Relaxed point defects in Be9C3N2 (Pnnm)

Each is one defect in a periodic cell, named by the atoms that it adds and removes. Nearby atoms may have rearranged, and its site needn't be the most stable one. Unless it was free, the lattice is the bulk crystal's, which may come from another functional.

One N vacancy (Be216C72N47), relaxed in r2SCAN:
335
Lattice="0 -10.3296 0 0 -5.1648 8.9588 -24.6451 0 0" pbc="T T T"
Be -18.6 -10.324 0
Be -14.156 -10.325 0
Be -1.89 -10.321 0
C -23.379 -8.605 0
Be -21.513 -8.634 0
Be -15.48 -8.564 0
C -13.598 -8.618 0
Be -11.671 -8.603 0
Be -7.791 -8.598 0
N -6.15 -8.605 0
Be -4.531 -8.617 0
Be -0.628 -8.613 0
Be -24.023 -6.883 0
Be -20.125 -6.88 0
N -18.5 -6.89 0
Be -16.859 -6.893 0
Be -12.957 -6.887 0
C -11.081 -6.886 0
Be -9.147 -6.909 0
Be -3.137 -6.865 0
C -1.263 -6.891 0
Be -22.762 -5.173 0
C -20.876 -5.162 0
Be -18.712 -5.161 0
N -15.972 -5.171 0
Be -14.177 -5.164 0
Be -10.456 -5.175 0
N -8.677 -5.167 0
Be -5.957 -5.169 0
C -3.767 -5.167 0
Be -1.889 -5.156 0
Be -21.512 -3.461 0
Be -4.532 -3.455 0
C -23.379 -3.44 0
Be -15.461 -3.446 0
C -13.57 -3.449 0
Be -11.677 -3.442 0
Be -7.792 -3.433 0
N -6.15 -3.441 0
Be -0.629 -3.448 0
Be -16.867 -1.884 0
Be -24.023 -1.719 0
Be -20.113 -1.691 0
N -18.485 -1.731 0
Be -12.953 -1.73 0
C -11.08 -1.716 0
Be -9.145 -1.742 0
Be -3.139 -1.701 0
C -1.264 -1.726 0
Be -22.762 -0.01 0
C -20.88 0.001 0
Be -10.453 -0.007 0
N -8.677 -0.002 0
Be -5.95 -0.003 0
C -3.769 -0.002 0
Be -21.484 -11.166 1.492
C -13.605 -11.181 1.488
Be -4.521 -11.186 1.494
Be -0.641 -11.187 1.494
Be -24.009 -9.474 1.493
Be -20.121 -9.487 1.481
N -18.465 -9.475 1.504
Be -12.94 -9.458 1.498
C -11.066 -9.47 1.492
Be -3.169 -9.494 1.493
C -1.249 -9.468 1.493
Be -9.175 -9.447 1.492
C -16.087 -7.76 1.5
Be -14.205 -7.753 1.502
Be -6.342 -7.75 1.494
N -3.649 -7.75 1.493
Be -1.863 -7.758 1.493
Be -22.787 -7.739 1.492
N -20.991 -7.745 1.492
Be -18.321 -7.738 1.486
Be -10.428 -7.735 1.493
C -8.559 -7.747 1.493
C -23.393 -6.029 1.493
Be -21.485 -6 1.491
Be -15.463 -6.044 1.498
C -13.591 -6.024 1.495
Be -11.69 -6.03 1.493
Be -7.781 -6.038 1.496
N -6.166 -6.025 1.493
Be -4.521 -6.022 1.492
Be -0.641 -6.023 1.493
Be -24.01 -4.309 1.493
Be -20.136 -4.307 1.491
N -18.487 -4.305 1.493
Be -16.873 -4.298 1.497
Be -12.939 -4.302 1.492
C -11.059 -4.307 1.493
Be -9.175 -4.283 1.494
Be -3.169 -4.329 1.493
C -1.249 -4.303 1.493
Be -22.789 -2.574 1.493
N -20.991 -2.581 1.495
Be -18.343 -2.586 1.507
C -16.081 -2.577 1.486
Be -14.2 -2.599 1.487
Be -10.428 -2.572 1.494
C -8.558 -2.582 1.492
Be -6.343 -2.585 1.493
N -3.649 -2.586 1.493
Be -1.863 -2.593 1.494
C -23.393 -0.864 1.494
Be -15.437 -0.902 1.549
Be -11.685 -0.862 1.493
Be -7.781 -0.872 1.491
N -6.166 -0.86 1.493
Be -16.878 -9.398 1.714
Be -24.022 -12.049 2.987
C -11.079 -12.044 2.984
Be -3.137 -12.03 2.987
Be -22.761 -10.341 2.986
C -20.868 -10.33 2.985
Be -18.734 -10.34 3
N -15.973 -10.307 2.976
Be -14.175 -10.303 2.992
Be -10.456 -10.336 2.987
N -8.678 -10.328 2.984
Be -5.957 -10.333 2.987
C -3.767 -10.332 2.986
Be -1.889 -10.321 2.986
C -23.378 -8.607 2.986
Be -21.512 -8.635 2.981
Be -15.451 -8.556 3.017
C -13.569 -8.602 2.992
Be -11.679 -8.598 2.991
Be -7.793 -8.598 2.986
N -6.15 -8.606 2.986
Be -4.532 -8.619 2.987
Be -0.628 -8.614 2.986
Be -24.022 -6.885 2.986
Be -20.127 -6.883 2.977
N -18.504 -6.893 2.984
Be -16.866 -6.893 2.998
Be -12.954 -6.885 2.989
C -11.075 -6.88 2.988
Be -9.147 -6.906 2.987
Be -3.139 -6.866 2.986
C -1.263 -6.891 2.986
Be -22.762 -5.177 2.986
C -20.875 -5.165 2.985
Be -18.724 -5.164 2.984
N -15.979 -5.157 2.986
Be -14.185 -5.153 2.987
Be -10.452 -5.172 2.986
N -8.673 -5.167 2.987
Be -5.951 -5.168 2.986
C -3.768 -5.167 2.986
Be -1.89 -5.156 2.986
Be -21.519 -3.47 2.985
Be -4.531 -3.453 2.986
C -23.379 -3.442 2.986
Be -15.48 -3.417 2.983
C -13.573 -3.442 2.982
Be -11.675 -3.436 2.984
Be -7.792 -3.435 2.986
N -6.15 -3.44 2.986
Be -0.628 -3.449 2.986
Be -16.869 -1.75 2.992
Be -20.131 -1.724 2.988
N -18.508 -1.732 2.99
Be -12.953 -1.721 2.987
Be -9.146 -1.741 2.985
C -1.263 -1.726 2.987
Be -16.875 -4.279 4.438
Be -22.787 -12.905 4.481
Be -18.336 -12.913 4.484
C -16.086 -12.903 4.468
Be -10.428 -12.899 4.477
C -8.557 -12.91 4.479
C -23.392 -11.194 4.479
Be -21.481 -11.167 4.481
Be -15.467 -11.205 4.48
C -13.592 -11.179 4.475
Be -11.689 -11.189 4.477
Be -7.78 -11.202 4.486
N -6.166 -11.189 4.48
Be -4.521 -11.186 4.479
Be -0.641 -11.188 4.479
Be -24.009 -9.474 4.479
Be -20.137 -9.466 4.484
N -18.488 -9.471 4.483
Be -12.939 -9.459 4.483
C -11.059 -9.468 4.481
Be -3.169 -9.494 4.48
C -1.248 -9.468 4.479
Be -16.875 -9.443 4.52
Be -9.176 -9.446 4.481
N -3.649 -7.751 4.479
Be -1.862 -7.758 4.479
Be -22.787 -7.74 4.478
N -20.994 -7.749 4.48
Be -18.336 -7.748 4.475
C -16.086 -7.738 4.49
Be -14.199 -7.744 4.492
Be -10.428 -7.734 4.482
C -8.557 -7.745 4.48
Be -6.345 -7.75 4.48
C -23.392 -6.029 4.479
Be -21.481 -6.002 4.478
Be -15.467 -6.04 4.479
C -13.592 -6.014 4.484
Be -11.689 -6.025 4.482
Be -7.78 -6.037 4.473
N -6.166 -6.024 4.479
Be -4.521 -6.021 4.48
Be -0.641 -6.023 4.479
Be -24.009 -4.31 4.48
Be -20.137 -4.301 4.475
N -18.488 -4.306 4.476
Be -12.939 -4.294 4.476
C -11.059 -4.304 4.478
Be -9.176 -4.281 4.478
Be -3.169 -4.329 4.479
C -1.248 -4.303 4.479
N -20.994 -2.584 4.479
Be -14.199 -2.579 4.467
Be -6.345 -2.585 4.479
N -3.649 -2.586 4.479
Be -1.862 -2.593 4.479
Be -15.451 -13.721 5.942
C -23.378 -13.771 5.973
C -13.569 -13.767 5.967
Be -11.679 -13.763 5.968
Be -7.793 -13.763 5.973
N -6.15 -13.771 5.972
N -18.504 -12.057 5.975
Be -16.866 -12.058 5.961
Be -9.147 -12.071 5.972
C -1.263 -12.056 5.973
Be -24.022 -12.049 5.973
Be -20.127 -12.048 5.982
Be -12.954 -12.05 5.97
C -11.075 -12.045 5.971
Be -3.139 -12.031 5.973
Be -22.762 -10.342 5.973
C -20.875 -10.33 5.974
Be -18.724 -10.329 5.975
N -15.979 -10.322 5.973
Be -14.185 -10.318 5.972
Be -10.452 -10.337 5.973
N -8.673 -10.331 5.972
Be -5.951 -10.333 5.973
C -3.768 -10.332 5.973
Be -1.89 -10.321 5.973
C -23.379 -8.606 5.973
Be -21.519 -8.634 5.974
Be -15.48 -8.582 5.976
C -13.573 -8.607 5.977
Be -11.675 -8.601 5.975
Be -7.792 -8.6 5.973
N -6.15 -8.605 5.973
Be -4.531 -8.617 5.973
Be -0.628 -8.613 5.973
Be -24.022 -6.884 5.972
Be -20.131 -6.888 5.971
N -18.508 -6.897 5.968
Be -16.869 -6.915 5.967
Be -12.953 -6.886 5.972
C -11.079 -6.88 5.975
Be -9.146 -6.906 5.974
Be -3.137 -6.866 5.972
C -1.263 -6.891 5.972
Be -22.761 -5.176 5.972
C -20.868 -5.166 5.973
Be -18.734 -5.175 5.958
Be -10.456 -5.171 5.972
N -8.678 -5.163 5.974
Be -5.957 -5.168 5.972
C -3.767 -5.167 5.972
Be -1.889 -5.156 5.973
N -15.973 -5.142 5.982
Be -14.175 -5.139 5.967
Be -21.512 -3.47 5.978
Be -4.532 -3.454 5.971
Be -0.628 -3.449 5.973
Be -16.878 -4.233 7.245
Be -15.437 -6.066 7.41
Be -12.94 -14.622 7.46
Be -9.175 -14.612 7.467
C -1.249 -14.633 7.466
Be -22.787 -12.904 7.467
N -20.991 -12.91 7.466
Be -18.321 -12.903 7.473
C -16.087 -12.925 7.459
Be -14.205 -12.918 7.457
Be -10.428 -12.9 7.466
C -8.559 -12.912 7.466
Be -6.342 -12.915 7.465
N -3.649 -12.915 7.466
Be -1.863 -12.923 7.466
C -23.393 -11.194 7.466
Be -21.485 -11.164 7.467
Be -15.463 -11.209 7.461
C -13.591 -11.188 7.464
Be -11.69 -11.194 7.466
Be -7.781 -11.202 7.463
N -6.166 -11.19 7.466
Be -4.521 -11.187 7.466
Be -0.641 -11.188 7.466
Be -24.01 -9.474 7.466
Be -20.136 -9.472 7.468
N -18.487 -9.47 7.466
Be -16.873 -9.463 7.462
Be -12.939 -9.467 7.467
C -11.059 -9.472 7.466
Be -3.169 -9.494 7.466
C -1.249 -9.468 7.466
Be -9.175 -9.448 7.465
Be -18.343 -7.751 7.452
Be -14.2 -7.763 7.472
N -3.649 -7.75 7.465
Be -1.863 -7.758 7.465
Be -22.789 -7.738 7.466
N -20.991 -7.745 7.464
C -16.081 -7.742 7.473
Be -10.428 -7.736 7.465
C -8.558 -7.746 7.466
Be -6.343 -7.75 7.466
C -23.393 -6.029 7.465
Be -21.484 -6.001 7.467
C -13.605 -6.016 7.471
Be -11.685 -6.026 7.465
Be -7.781 -6.037 7.468
N -6.166 -6.025 7.466
Be -4.521 -6.022 7.465
Be -0.641 -6.023 7.465
Be -24.009 -4.309 7.466
Be -20.121 -4.323 7.478
N -18.465 -4.31 7.455
C -11.066 -4.305 7.467
Be -3.169 -4.329 7.466
